Relaxed structures from a DFT study of these cases:
- Al on Ga's site with added F near the interface of amorphous SiO2 on amorphous InGaZnO4 (model 2)
- Al on Ga's site near the interface of amorphous SiO2 on amorphous InGaZnO4 (model 2)

They can include metastable forms and reference structures, such as a clean host or a free molecule. Learned potentials proposed many of the starting structures, and made any amorphous part.

A periodic cell (AlFGa19In20O150Si35Zn20, charge -1), relaxed in r2SCAN:
246
Lattice="11 0 0 0 11 0 0 0 26.7144" pbc="T T T"
In 8.395 5.776 0.094
In 10.99 9.035 0.071
Zn 9.015 1.149 0.237
O 6.978 1.435 0.153
O 3.513 9.047 0.153
O 7.239 3.943 0.53
Zn 10.71 3.51 0.627
O 6.708 6.91 0.738
O 6.809 9.49 0.907
O 9.743 10.543 0.997
Zn 5.914 0.182 1.055
Ga 2.54 10.516 1.12
Zn 2.657 7.555 1.245
O 9.728 7.806 1.285
Zn 2.333 2.551 1.742
O 3.971 6.244 1.681
O 4.223 0.038 1.809
O 9.515 2.396 1.77
O 1.427 9.174 1.814
O 1.002 4.066 2.019
O 9.077 5.32 2.076
O 1.616 0.846 2.156
Zn 10.71 6.559 2.348
In 8.496 9.232 2.282
Zn 10.554 0.737 2.457
In 7.889 3.435 2.594
In 5.728 6.673 2.594
O 3.556 3.341 2.919
O 1.504 6.833 2.913
In 2.853 5.249 3.192
O 6.588 1.991 3.342
O 7.482 7.647 3.452
Ga 4.556 10.262 3.489
O 8.929 10.838 3.544
O 6.752 5.079 3.633
Ga 1.614 8.583 3.644
O 3.521 8.757 3.696
O 6.365 10.198 3.74
In 0.061 3.635 3.824
Ga 8.506 5.978 3.834
Zn 4.807 2.404 4.005
O 0.157 1.653 4.238
Zn 1.905 0.833 4.279
O 9.129 4.068 4.382
O 4.44 6.274 4.407
O 10.1 6.737 4.371
O 3.847 0.641 4.492
Ga 7.346 0.684 4.454
O 0.907 10.023 4.611
O 1.562 4.651 5.057
Zn 6.889 8.699 5.119
Zn 10.063 0.123 5.159
Ga 5.727 5.161 5.325
Ga 3.712 7.735 5.448
O 1.784 7.78 5.524
O 4.552 3.657 5.568
O 8.627 1.398 5.652
O 5.017 9.044 5.942
Ga 2.761 3.627 6.138
In 0.236 6.346 6.133
O 6.636 6.789 6.1
O 8.319 9.596 6.089
O 6.175 0.958 6.202
O 2.347 1.812 6.284
O 7.02 4.262 6.394
In 4.284 0.102 6.519
In 9.037 3.304 6.455
Ga 1.079 9.506 6.459
O 10.973 0.003 6.918
O 9.517 5.378 6.952
O 3.976 6.691 7.013
Zn 6.147 2.688 7.204
O 2.688 9.879 7.244
Zn 7.878 0.435 7.307
Ga 7.764 5.883 7.27
Ga 0.858 1.526 7.414
O 10.907 3.093 7.416
O 10.88 8.353 7.433
Zn 5.556 7.783 7.487
Ga 9.065 8.883 7.581
O 2.789 4.148 7.887
O 8.015 2.299 8.137
O 1.045 6.12 8.179
Ga 2.94 5.997 8.345
O 8.26 7.439 8.371
O 4.384 0.628 8.578
O 8.404 10.175 8.778
Zn 3.235 2.541 8.916
O 5.326 3.055 8.906
Zn 0.186 4.436 8.884
O 7.169 5.343 8.965
O 5.451 8.794 9.037
O 1.58 1.433 9.105
Ga 0.669 7.844 9.226
In 3.537 9.721 9.164
O 2.589 7.76 9.519
Ga 5.625 4.688 9.608
O 4.205 5.803 9.735
Ga 8.526 2.783 9.839
Ga 8.757 6.169 9.831
O 9.439 4.416 9.971
O 0.564 9.62 10.011
Zn 9.884 10.601 10.003
O 9.845 1.541 10.302
O 10.354 7.126 10.262
In 7.062 8.957 10.321
In 5.226 1.331 10.433
Ga 0.625 2.061 10.548
O 1.051 3.859 10.661
O 3.636 2.645 10.84
O 3.548 10.64 11.042
O 7.202 2.28 11.101
Ga 3.721 7.08 11.105
O 7.93 7.119 11.219
O 6.168 10.652 11.341
F 6.165 4.907 11.416
O 8.784 9.755 11.502
In 1.611 10.177 11.741
O 5.362 7.857 11.802
Al 3.062 3.855 11.94
O 0.89 1.121 12.097
O 2.981 5.706 12.13
In 9.728 7.967 12.25
O 2.776 8.324 12.233
In 7.816 0.563 12.297
Zn 0.18 4.652 12.263
In 4.476 9.66 12.709
O 10.863 6.375 12.935
In 6.74 6.527 12.851
Zn 6.355 3.387 12.958
O 4.478 3.753 13.12
Zn 1.582 7.089 13.142
O 1.823 3.788 13.226
O 0.346 9.124 13.297
O 6.37 1.573 13.58
O 10.067 3.462 13.623
O 7.726 4.733 13.62
O 9.163 0.712 13.794
O 2.501 10.503 13.787
In 0.71 2.12 13.899
O 8.247 7.639 13.902
In 3.476 5.073 14.276
O 5.529 10.277 14.331
O 5.275 6.427 14.387
Si 1.205 9.879 14.485
Si 8.91 4.097 14.572
Si 5.686 0.794 14.833
O 0.246 0.08 15.062
O 2.257 6.544 15.08
Si 9.599 0.022 15.153
O 4.283 1.497 15.273
Si 8.222 8.162 15.434
O 8.982 9.574 15.437
O 8.062 3.025 15.458
O 1.747 2.449 15.59
O 9.645 5.005 15.734
Si 5.339 7.294 15.765
O 4.071 8.295 15.825
O 1.481 8.93 15.761
O 6.672 8.158 15.925
O 6.663 0.93 16.15
Si 3.228 2.365 16.1
Si 2.555 7.782 16.097
O 3.879 3.954 16.179
O 9.29 0.92 16.458
Si 7.959 1.825 16.527
O 8.955 7.3 16.579
O 5.148 6.172 16.938
Si 9.333 5.829 17.095
Si 4.65 4.722 17.427
O 3.143 1.893 17.636
O 2.47 7.456 17.668
O 5.875 3.83 17.919
O 8.144 5.103 17.928
O 7.973 2.418 18.034
O 10.524 6.051 18.181
O 0.737 0.74 18.404
Si 7.371 3.822 18.538
O 3.621 4.845 18.646
Si 2.013 1.731 18.761
O 1.392 3.146 19.244
Si 2.521 7.876 19.224
O 9.866 9.73 19.262
O 2.944 9.415 19.472
Si 10.844 0.019 19.562
Si 10.818 6.481 19.723
O 1.074 7.489 19.809
O 2.888 1.048 19.948
O 3.596 7.018 20.057
O 7.368 3.86 20.151
Si 3.781 5.427 20.154
O 9.902 1.1 20.341
O 9.64 7.371 20.427
O 0.116 5.093 20.531
Si 2.542 10.584 20.529
Si 9.272 8.945 20.602
Si 1.256 3.938 20.652
O 5.246 5.23 20.732
O 0.945 10.505 20.65
O 2.653 4.679 21.029
O 7.68 9.024 20.965
Si 6.483 4.441 21.379
Si 9.384 0.557 21.788
O 0.988 2.8 21.771
O 9.805 9.941 21.832
O 7.761 0.516 21.885
O 3.188 10.476 21.977
Si 7.23 9.993 22.221
O 5.857 3.237 22.254
O 7.327 5.47 22.264
O 5.639 9.86 22.32
O 10.033 1.48 22.938
Si 4.392 10.599 23.024
Si 0.456 2.231 23.179
O 4.873 1.093 23.389
O 9.616 4.988 23.397
O 8.809 7.402 23.364
Si 8.255 5.876 23.523
Si 5.302 2.623 23.622
O 7.836 9.726 23.709
O 1.378 1.195 24.035
O 3.946 3.357 24.187
O 0.464 3.468 24.201
O 0.944 5.992 24.281
Si 8.868 8.663 24.384
O 3.873 9.903 24.374
Si 10.775 4.882 24.494
O 6.459 2.814 24.753
O 3.219 7.341 24.813
O 10.307 9.168 24.837
O 7.554 5.632 24.926
Si 2.054 6.369 25.4
Si 3.995 8.656 25.385
O 5.581 8.335 25.459
Si 1.202 1.259 25.664
Si 3.459 3.515 25.722
O 8.157 8.182 25.787
O 2.752 4.953 25.919
O 10.229 4.894 26.039
O 10.781 1.83 26.188
O 2.374 2.357 26.248
O 1.533 10.802 26.271
Si 6.368 2.897 26.377
O 1.297 7.147 26.595
Si 6.74 8.261 26.554
O 4.76 3.167 26.666

A periodic cell (AlFGa19In20O150Si35Zn20, charge +1), relaxed in r2SCAN:
246
Lattice="11 0 0 0 11 0 0 0 26.7144" pbc="T T T"
In 8.406 5.788 0.089
In 10.983 9.035 0.056
O 3.52 9.051 0.15
Zn 9.023 1.166 0.23
O 6.988 1.459 0.16
O 7.247 3.958 0.542
Zn 10.734 3.517 0.608
O 6.716 6.908 0.747
Zn 5.88 0.166 0.932
O 6.782 9.48 0.908
O 9.734 10.549 0.994
Ga 2.536 10.517 1.09
Zn 2.654 7.563 1.228
O 9.725 7.812 1.294
Zn 2.36 2.551 1.71
O 3.95 6.245 1.688
O 4.221 0.063 1.77
O 9.552 2.418 1.805
O 1.435 9.176 1.81
O 1.025 4.082 2.014
O 1.614 0.851 2.147
O 9.079 5.332 2.104
Zn 10.702 6.563 2.347
In 8.481 9.236 2.258
Zn 10.56 0.727 2.437
In 7.893 3.446 2.579
In 5.716 6.663 2.581
O 3.506 3.32 2.992
O 1.475 6.835 2.951
In 2.825 5.245 3.175
O 6.601 2.019 3.37
Ga 4.553 10.275 3.43
O 7.457 7.651 3.46
O 8.931 10.82 3.545
O 6.747 5.075 3.643
Ga 1.613 8.597 3.63
O 3.52 8.774 3.716
In 0.046 3.611 3.776
Ga 8.484 5.996 3.835
O 6.345 10.198 3.768
Zn 4.818 2.406 4.016
Zn 1.911 0.823 4.218
O 0.175 1.65 4.27
Ga 7.36 0.673 4.411
O 9.144 4.076 4.416
O 4.424 6.26 4.413
O 10.05 6.753 4.439
O 3.837 0.639 4.462
O 0.891 10.02 4.609
Zn 10.093 0.123 5.146
O 1.526 4.641 5.097
Zn 6.863 8.686 5.108
Ga 5.725 5.152 5.316
Ga 3.703 7.723 5.442
O 1.773 7.791 5.545
O 4.575 3.646 5.617
O 8.619 1.341 5.652
O 5.018 9.009 5.982
Ga 2.763 3.632 6.139
In 0.247 6.332 6.102
O 6.631 6.73 6.133
O 8.266 9.575 6.124
O 6.151 0.984 6.219
O 2.401 1.81 6.356
In 9.016 3.239 6.408
O 7.038 4.225 6.404
Ga 1.057 9.483 6.448
In 4.29 0.065 6.456
O 10.978 10.983 6.943
O 3.944 6.692 7.023
O 9.538 5.312 7.148
Zn 6.106 2.711 7.225
O 2.66 9.911 7.231
Zn 7.828 0.372 7.262
Ga 7.711 5.788 7.326
Ga 0.891 1.488 7.434
O 10.855 3.004 7.446
O 10.839 8.321 7.443
Zn 5.548 7.737 7.498
Ga 9.019 8.831 7.585
O 2.837 4.109 7.914
O 7.975 2.253 8.143
O 1.063 6.096 8.189
Ga 2.965 5.943 8.352
O 8.155 7.403 8.376
O 4.459 0.549 8.549
Zn 10.926 4.543 8.625
Zn 3.38 2.414 8.782
O 8.334 10.119 8.8
O 5.342 3.036 9.029
O 1.705 1.472 9.118
O 7.156 5.214 9.064
O 5.38 8.689 9.096
In 3.525 9.681 9.101
Ga 0.626 7.817 9.213
O 2.537 7.794 9.553
Ga 8.619 2.683 9.789
O 4.198 5.86 9.783
Ga 8.675 6.158 9.815
Ga 5.605 4.664 9.932
O 0.472 9.583 10.027
Zn 9.795 10.577 10.027
O 9.989 1.503 10.101
In 5.561 1.262 10.241
O 9.463 4.376 10.156
O 10.291 7.064 10.22
In 7.054 8.91 10.278
Ga 0.692 1.985 10.538
F 3.65 3.389 10.762
O 0.982 3.791 10.944
O 7.398 2.092 11.095
Ga 3.691 7.125 11.119
O 3.44 10.57 11.105
O 3.691 1.016 11.225
O 7.849 7.099 11.186
O 6.108 10.523 11.307
O 8.753 9.717 11.545
Al 2.5 4.128 11.743
O 5.923 4.72 11.75
In 1.448 10.074 11.782
Zn 10.452 4.654 11.953
O 5.262 7.845 11.955
O 0.855 1.063 12.111
O 2.902 5.766 12.242
O 2.69 8.336 12.239
In 9.638 7.919 12.251
In 7.577 0.298 12.529
Zn 6.958 3.368 12.649
O 10.781 6.297 12.833
In 6.681 6.391 12.792
In 4.376 9.596 12.888
Zn 1.456 7.072 13.194
O 2.573 3.456 13.343
O 0.313 9.023 13.369
O 6.241 1.851 13.516
O 8.118 4.721 13.506
O 10.347 3.445 13.633
O 9.005 0.714 13.849
O 8.164 7.566 13.837
O 2.448 10.479 13.82
In 0.965 2.092 13.883
O 5.672 10.5 14.184
In 3.467 5.062 14.283
O 5.286 6.176 14.428
Si 1.151 9.85 14.535
Si 9.18 4.087 14.596
Si 5.642 1.02 14.776
O 0.18 0.071 15.02
O 2.176 6.508 15.077
O 4.167 1.539 15.216
Si 9.532 10.987 15.159
O 8.966 9.498 15.335
O 8.29 3.032 15.446
Si 8.177 8.102 15.365
O 4.041 8.224 15.576
O 1.674 2.511 15.699
Si 5.312 7.216 15.713
O 9.856 5.017 15.758
O 6.606 8.139 15.792
O 1.463 8.921 15.806
O 6.599 1.16 16.086
Si 3.185 2.412 16.143
Si 2.543 7.758 16.07
O 3.904 3.981 16.159
O 9.195 0.794 16.505
Si 7.993 1.867 16.522
O 8.879 7.238 16.512
O 5.102 6.222 16.97
Si 9.405 5.835 17.092
Si 4.665 4.742 17.448
O 2.608 7.502 17.642
O 3.17 1.936 17.667
O 5.929 3.886 17.881
O 8.235 5.075 17.909
O 7.995 2.432 18.029
O 10.57 6.161 18.162
O 0.755 0.776 18.403
Si 7.413 3.84 18.543
O 3.631 4.832 18.654
Si 2.022 1.764 18.793
Si 2.596 7.914 19.214
O 1.405 3.182 19.257
O 9.87 9.771 19.254
O 3.014 9.45 19.469
Si 10.861 0.044 19.563
Si 10.865 6.546 19.72
O 1.136 7.536 19.762
O 2.9 1.077 19.969
O 3.651 7.031 20.04
O 7.393 3.876 20.149
Si 3.8 5.439 20.161
O 9.938 1.134 20.351
O 9.695 7.423 20.438
O 0.14 5.147 20.51
Si 2.568 10.601 20.534
Si 9.293 8.987 20.605
O 0.971 10.496 20.622
Si 1.264 3.982 20.662
O 5.269 5.222 20.714
O 2.664 4.717 21.041
O 7.701 9.047 20.963
Si 6.5 4.445 21.382
Si 9.397 0.59 21.791
O 0.985 2.855 21.785
O 9.827 9.978 21.834
O 7.774 0.541 21.882
O 3.192 10.494 21.99
Si 7.24 10.017 22.215
O 5.873 3.24 22.253
O 7.33 5.481 22.267
O 5.648 9.883 22.309
O 10.036 1.515 22.946
Si 4.406 10.614 23.026
Si 0.459 2.263 23.184
O 4.884 1.105 23.407
O 9.609 4.986 23.408
O 8.814 7.409 23.372
Si 8.255 5.886 23.527
Si 5.312 2.637 23.622
O 7.838 9.74 23.707
O 1.383 1.219 24.032
O 3.955 3.373 24.188
O 0.47 3.482 24.232
O 0.932 6.011 24.282
Si 8.867 8.676 24.38
O 3.894 9.917 24.381
Si 10.772 4.896 24.499
O 6.464 2.838 24.758
O 3.206 7.353 24.81
O 10.305 9.184 24.835
O 7.551 5.646 24.933
Si 2.045 6.378 25.396
Si 3.996 8.659 25.374
O 5.576 8.313 25.456
Si 1.206 1.271 25.656
Si 3.464 3.532 25.718
O 8.16 8.197 25.794
O 2.745 4.964 25.922
O 10.233 4.912 26.053
O 10.788 1.837 26.205
O 2.384 2.364 26.259
O 1.526 10.808 26.26
Si 6.371 2.921 26.377
Si 6.736 8.25 26.546
O 1.289 7.151 26.601
O 4.762 3.19 26.677

A periodic cell (AlFGa19In20O150Si35Zn20, charge +2, net moment 1 μB), relaxed in r2SCAN:
246
Lattice="11 0 0 0 11 0 0 0 26.7144" pbc="T T T"
In 8.368 5.74 0.051
In 0.014 9.036 0.087
Zn 9.01 1.201 0.229
O 6.979 1.445 0.166
O 3.525 9.064 0.161
O 7.234 3.936 0.544
Zn 10.73 3.529 0.603
O 6.716 6.89 0.754
Zn 5.864 0.139 0.897
O 6.786 9.464 0.915
Ga 2.547 10.526 1.106
O 9.722 10.593 1.061
Zn 2.667 7.568 1.23
O 9.755 7.875 1.349
Zn 2.343 2.56 1.693
O 3.946 6.233 1.682
O 4.23 0.068 1.788
O 9.551 2.421 1.806
O 1.447 9.191 1.825
O 1.015 4.088 2.014
O 9.074 5.35 2.082
O 1.615 0.858 2.179
Zn 10.705 6.556 2.339
In 8.445 9.213 2.292
Zn 10.571 0.744 2.476
In 7.894 3.446 2.579
In 5.711 6.643 2.578
O 1.479 6.844 2.944
O 3.465 3.305 3.012
In 2.815 5.247 3.169
O 6.599 2.036 3.395
Ga 4.585 10.266 3.437
O 7.451 7.642 3.468
O 9.009 10.835 3.528
O 6.754 5.068 3.636
Ga 1.62 8.598 3.637
O 3.536 8.774 3.72
In 0.058 3.611 3.785
Ga 8.49 5.99 3.826
O 6.397 10.204 3.767
Zn 4.8 2.408 4.003
O 0.14 1.624 4.235
Zn 1.923 0.85 4.294
O 9.146 4.062 4.403
O 4.428 6.245 4.404
O 10.057 6.737 4.433
O 3.872 0.621 4.483
Ga 7.299 0.711 4.479
O 0.88 10.019 4.623
O 1.526 4.648 5.088
Zn 6.892 8.661 5.13
Zn 10.068 0.03 5.188
Ga 5.729 5.141 5.311
Ga 3.719 7.711 5.435
O 1.788 7.79 5.537
O 4.582 3.63 5.621
O 8.649 1.309 5.65
O 5.051 8.995 5.972
Ga 2.763 3.631 6.127
In 0.252 6.33 6.106
O 6.635 6.722 6.121
O 8.368 9.565 6.055
O 6.196 0.968 6.218
O 2.331 1.816 6.255
In 9.027 3.245 6.402
O 7.049 4.217 6.387
In 4.337 0.024 6.465
Ga 1.083 9.469 6.456
O 10.987 10.983 6.935
O 3.953 6.676 7.011
O 9.546 5.311 7.134
Zn 6.105 2.725 7.231
O 2.681 9.911 7.228
Zn 7.862 0.393 7.309
Ga 7.724 5.787 7.313
Ga 0.888 1.502 7.425
O 10.858 3.016 7.432
O 10.861 8.319 7.438
Zn 5.551 7.71 7.511
Ga 9.04 8.825 7.574
O 2.844 4.092 7.901
O 7.985 2.267 8.128
O 1.073 6.088 8.183
Ga 2.972 5.933 8.346
O 8.156 7.407 8.349
O 4.472 0.561 8.53
Zn 10.937 4.54 8.645
Zn 3.393 2.425 8.813
O 8.345 10.117 8.768
O 5.353 3.04 9.028
O 7.161 5.218 9.044
O 1.716 1.474 9.091
O 5.389 8.714 9.07
In 3.526 9.691 9.114
Ga 0.638 7.817 9.218
O 2.546 7.794 9.54
Ga 8.627 2.683 9.79
O 4.212 5.868 9.766
Ga 8.676 6.16 9.805
Ga 5.617 4.672 9.93
O 0.478 9.588 10.015
Zn 9.788 10.57 10.037
O 10.003 1.497 10.051
O 9.463 4.377 10.146
In 5.571 1.27 10.246
O 10.286 7.071 10.199
In 7.033 8.899 10.298
Ga 0.698 1.98 10.522
F 3.649 3.405 10.751
O 0.98 3.793 10.909
O 7.409 2.091 11.087
Ga 3.695 7.122 11.116
O 3.438 10.584 11.103
O 3.681 1.032 11.193
O 7.847 7.092 11.176
O 6.103 10.53 11.293
O 8.739 9.71 11.53
Al 2.489 4.133 11.734
O 5.936 4.719 11.74
In 1.445 10.075 11.78
O 5.271 7.856 11.935
Zn 10.448 4.643 11.955
O 0.851 1.066 12.097
O 2.903 5.767 12.23
In 9.636 7.916 12.249
O 2.693 8.338 12.226
In 7.55 0.281 12.551
Zn 6.971 3.369 12.65
O 10.788 6.296 12.806
In 6.684 6.386 12.794
In 4.359 9.584 12.911
Zn 1.459 7.069 13.195
O 2.555 3.457 13.329
O 0.31 9.02 13.357
O 6.226 1.86 13.505
O 8.126 4.726 13.497
O 10.346 3.446 13.626
O 9.005 0.712 13.832
O 8.163 7.57 13.826
O 2.442 10.476 13.812
In 0.956 2.086 13.881
O 5.686 10.51 14.162
In 3.457 5.048 14.288
O 5.274 6.173 14.411
Si 1.143 9.847 14.53
Si 9.182 4.09 14.595
Si 5.637 1.028 14.771
O 0.175 0.071 15.006
O 2.171 6.506 15.068
Si 9.526 10.989 15.15
O 4.159 1.529 15.214
O 8.958 9.501 15.321
O 8.287 3.033 15.434
Si 8.172 8.103 15.358
O 4.035 8.224 15.553
O 1.67 2.507 15.693
Si 5.304 7.211 15.7
O 9.857 5.02 15.754
O 6.598 8.134 15.772
O 1.455 8.916 15.796
O 6.598 1.165 16.075
Si 3.178 2.401 16.148
Si 2.539 7.757 16.063
O 3.897 3.971 16.157
O 9.193 0.797 16.494
Si 7.992 1.872 16.517
O 8.875 7.239 16.502
O 5.088 6.218 16.953
Si 9.401 5.838 17.09
Si 4.658 4.74 17.444
O 2.609 7.505 17.634
O 3.159 1.924 17.67
O 5.924 3.886 17.875
O 8.226 5.078 17.898
O 7.995 2.436 18.022
O 10.558 6.165 18.166
O 0.744 0.774 18.417
Si 7.409 3.843 18.536
O 3.627 4.833 18.652
Si 2.015 1.759 18.802
Si 2.591 7.917 19.208
O 1.404 3.18 19.264
O 9.859 9.77 19.276
O 3.003 9.453 19.464
Si 10.853 0.043 19.578
Si 10.861 6.547 19.723
O 1.13 7.539 19.753
O 2.893 1.074 19.981
O 3.644 7.035 20.034
O 7.39 3.88 20.142
Si 3.798 5.444 20.158
O 9.929 1.13 20.372
O 0.142 5.149 20.513
O 9.697 7.42 20.457
Si 2.56 10.596 20.538
Si 9.292 8.982 20.625
O 0.962 10.493 20.636
Si 1.266 3.985 20.664
O 5.269 5.235 20.709
O 2.668 4.718 21.043
O 7.7 9.037 20.991
Si 6.506 4.467 21.372
Si 9.395 0.586 21.812
O 0.986 2.863 21.796
O 7.772 0.534 21.919
O 9.822 9.972 21.861
O 3.183 10.474 21.996
O 7.351 5.516 22.234
Si 7.236 10.009 22.235
O 5.885 3.276 22.267
O 5.644 9.88 22.329
O 10.038 1.515 22.965
Si 4.398 10.62 23.024
Si 0.46 2.264 23.189
O 4.865 1.121 23.379
O 9.608 4.97 23.406
O 8.868 7.404 23.407
Si 8.264 5.889 23.508
Si 5.303 2.646 23.612
O 7.818 9.717 23.736
O 1.382 1.216 24.044
O 3.948 3.378 24.194
O 0.478 3.48 24.247
O 0.922 6.02 24.293
Si 8.864 8.677 24.406
O 3.901 9.939 24.399
Si 10.771 4.893 24.496
O 6.449 2.819 24.764
O 3.197 7.367 24.823
O 7.525 5.637 24.898
O 10.276 9.246 24.899
Si 2.04 6.384 25.401
Si 3.997 8.671 25.378
O 5.575 8.311 25.468
Si 1.194 1.272 25.661
Si 3.454 3.536 25.719
O 8.169 8.162 25.816
O 2.737 4.969 25.93
O 10.221 4.914 26.051
O 10.775 1.834 26.216
O 2.369 2.369 26.273
O 1.511 10.815 26.291
Si 6.35 2.902 26.377
O 1.286 7.158 26.614
Si 6.736 8.231 26.551
O 4.746 3.181 26.687

A periodic cell (AlFGa19In20O150Si35Zn20, net moment 1 μB), relaxed in r2SCAN:
246
Lattice="11 0 0 0 11 0 0 0 26.7144" pbc="T T T"
O 6.981 1.455 0.135
In 8.413 5.8 0.106
O 3.508 9.045 0.141
In 10.977 9.027 0.053
Zn 9.017 1.153 0.224
O 7.243 3.96 0.53
Zn 10.721 3.507 0.614
O 6.71 6.916 0.738
O 6.777 9.489 0.903
Zn 5.887 0.185 0.964
O 9.73 10.535 0.986
Ga 2.527 10.515 1.089
Zn 2.643 7.557 1.232
O 9.707 7.786 1.266
Zn 2.344 2.545 1.726
O 3.945 6.242 1.678
O 4.213 0.056 1.764
O 9.526 2.399 1.778
O 1.421 9.172 1.8
O 1.012 4.067 2.013
O 1.604 0.844 2.139
O 9.07 5.319 2.103
In 8.476 9.223 2.258
Zn 10.546 0.726 2.44
Zn 10.686 6.56 2.36
In 7.885 3.436 2.576
In 5.707 6.664 2.58
O 1.471 6.834 2.935
O 3.53 3.328 2.955
In 2.825 5.243 3.176
O 6.59 1.996 3.34
Ga 4.543 10.268 3.428
O 7.454 7.643 3.454
O 8.922 10.814 3.537
O 6.733 5.067 3.637
Ga 1.604 8.594 3.628
O 3.51 8.767 3.701
In 0.05 3.623 3.802
Ga 8.472 5.982 3.841
O 6.337 10.188 3.757
Zn 4.811 2.401 4.007
Zn 1.897 0.823 4.233
O 0.156 1.647 4.249
Ga 7.346 0.666 4.409
O 9.126 4.069 4.409
O 4.418 6.259 4.409
O 10.046 6.746 4.422
O 3.829 0.636 4.452
O 0.878 10.019 4.602
Zn 10.08 0.117 5.145
O 1.54 4.643 5.089
Zn 6.858 8.677 5.108
Ga 5.716 5.149 5.317
Ga 3.695 7.718 5.439
O 1.768 7.793 5.532
O 8.61 1.34 5.644
O 4.571 3.636 5.608
O 5.01 9.005 5.972
Ga 2.763 3.625 6.141
In 0.241 6.332 6.101
O 6.625 6.729 6.132
O 8.262 9.572 6.119
O 6.147 0.98 6.203
O 2.378 1.804 6.33
In 4.284 0.061 6.449
In 9.005 3.237 6.408
O 7.026 4.224 6.408
Ga 1.047 9.482 6.445
O 10.968 10.982 6.942
O 3.939 6.687 7.021
O 9.527 5.311 7.146
Zn 6.095 2.706 7.225
O 2.652 9.909 7.221
Zn 7.819 0.37 7.259
Ga 7.701 5.787 7.332
Ga 0.884 1.486 7.434
O 10.85 3.003 7.438
O 10.835 8.316 7.44
Zn 5.537 7.74 7.5
Ga 9.013 8.829 7.584
O 2.842 4.098 7.915
O 7.97 2.248 8.143
O 1.063 6.092 8.193
Ga 2.966 5.934 8.355
O 8.148 7.405 8.384
O 4.454 0.552 8.538
Zn 10.916 4.545 8.614
Zn 3.386 2.41 8.797
O 8.33 10.121 8.798
O 5.347 3.033 9.035
O 1.702 1.474 9.115
O 7.161 5.208 9.075
O 5.374 8.701 9.095
In 3.508 9.685 9.099
Ga 0.629 7.812 9.213
O 2.54 7.785 9.557
Ga 8.623 2.684 9.786
O 4.208 5.861 9.781
Ga 8.679 6.156 9.819
Ga 5.607 4.66 9.941
O 0.484 9.582 10.023
Zn 9.805 10.571 10.009
O 9.991 1.499 10.1
In 5.579 1.243 10.224
O 9.468 4.374 10.163
O 10.295 7.065 10.227
In 7.053 8.905 10.277
Ga 0.692 1.985 10.54
F 3.654 3.408 10.765
O 0.985 3.784 10.967
O 7.41 2.088 11.103
Ga 3.696 7.133 11.111
O 3.437 10.596 11.102
O 3.701 1.042 11.218
O 7.86 7.097 11.198
O 6.106 10.514 11.339
O 8.766 9.722 11.544
Al 2.504 4.133 11.752
O 5.92 4.719 11.766
In 1.452 10.076 11.786
Zn 10.456 4.66 11.954
O 5.271 7.837 11.954
O 0.851 1.063 12.117
O 2.904 5.776 12.244
O 2.707 8.351 12.242
In 9.648 7.921 12.25
In 7.613 0.311 12.514
Zn 6.955 3.364 12.65
O 10.788 6.298 12.847
In 6.688 6.393 12.797
In 4.41 9.621 12.853
Zn 1.464 7.087 13.189
O 2.59 3.464 13.355
O 0.328 9.025 13.392
O 6.269 1.837 13.533
O 8.114 4.716 13.53
O 10.351 3.443 13.645
O 2.456 10.501 13.827
O 9.011 0.712 13.877
In 0.98 2.096 13.882
O 8.173 7.572 13.853
O 5.659 10.489 14.223
In 3.487 5.084 14.274
O 5.303 6.194 14.452
Si 1.169 9.862 14.547
Si 9.185 4.081 14.605
Si 5.655 1.011 14.788
O 0.193 0.075 15.045
O 2.19 6.522 15.083
O 4.188 1.56 15.224
Si 9.548 10.985 15.18
Si 8.191 8.104 15.379
O 8.988 9.495 15.367
O 8.301 3.03 15.47
O 4.059 8.232 15.627
O 1.683 2.516 15.706
Si 5.33 7.227 15.739
O 9.866 5.01 15.77
O 6.625 8.147 15.826
O 1.487 8.94 15.825
O 6.607 1.154 16.107
Si 3.197 2.427 16.142
Si 2.554 7.765 16.081
O 3.911 3.997 16.168
O 9.205 0.789 16.531
Si 8.001 1.86 16.537
O 8.891 7.234 16.526
O 5.129 6.228 16.997
Si 9.415 5.829 17.098
Si 4.674 4.749 17.455
O 3.181 1.947 17.668
O 2.594 7.487 17.656
O 5.932 3.885 17.898
O 8.246 5.072 17.923
O 7.999 2.428 18.046
O 10.58 6.154 18.171
O 0.761 0.781 18.397
Si 7.419 3.839 18.551
O 3.637 4.837 18.661
Si 2.029 1.77 18.785
Si 2.592 7.912 19.22
O 9.876 9.77 19.245
O 1.408 3.187 19.255
O 3.011 9.45 19.467
Si 10.864 0.049 19.552
Si 10.867 6.545 19.726
O 1.134 7.54 19.781
O 2.902 1.08 19.964
O 3.646 7.035 20.053
O 7.398 3.881 20.159
Si 3.803 5.442 20.167
O 9.935 1.136 20.335
O 9.691 7.423 20.434
O 0.144 5.148 20.519
Si 2.567 10.606 20.529
Si 9.293 8.989 20.594
O 0.97 10.504 20.617
Si 1.268 3.98 20.663
O 5.272 5.232 20.719
O 7.7 9.052 20.948
O 2.668 4.714 21.045
Si 6.499 4.447 21.387
Si 9.392 0.595 21.776
O 0.987 2.846 21.777
O 9.825 9.984 21.82
O 7.769 0.545 21.859
O 3.192 10.496 21.983
O 5.862 3.236 22.241
Si 7.238 10.022 22.201
O 7.322 5.479 22.28
O 5.647 9.884 22.296
O 10.028 1.52 22.931
Si 4.405 10.612 23.022
Si 0.455 2.26 23.178
O 4.889 1.102 23.4
O 9.609 4.997 23.404
O 8.8 7.419 23.361
Si 8.253 5.893 23.535
Si 5.308 2.636 23.617
O 7.841 9.754 23.689
O 1.375 1.213 24.021
O 3.947 3.366 24.176
O 0.465 3.483 24.216
O 0.932 6.008 24.271
Si 8.861 8.685 24.374
O 3.889 9.912 24.37
Si 10.77 4.896 24.499
O 6.464 2.849 24.744
O 3.206 7.35 24.794
O 10.303 9.182 24.824
O 7.56 5.659 24.943
Si 2.046 6.377 25.387
O 5.571 8.317 25.448
Si 3.99 8.656 25.371
Si 1.201 1.266 25.65
Si 3.458 3.526 25.71
O 8.147 8.22 25.781
O 2.745 4.961 25.906
O 10.233 4.906 26.049
O 10.781 1.832 26.186
O 2.378 2.361 26.241
O 1.526 10.804 26.248
Si 6.371 2.923 26.367
Si 6.728 8.26 26.544
O 1.289 7.151 26.586
O 4.761 3.185 26.658
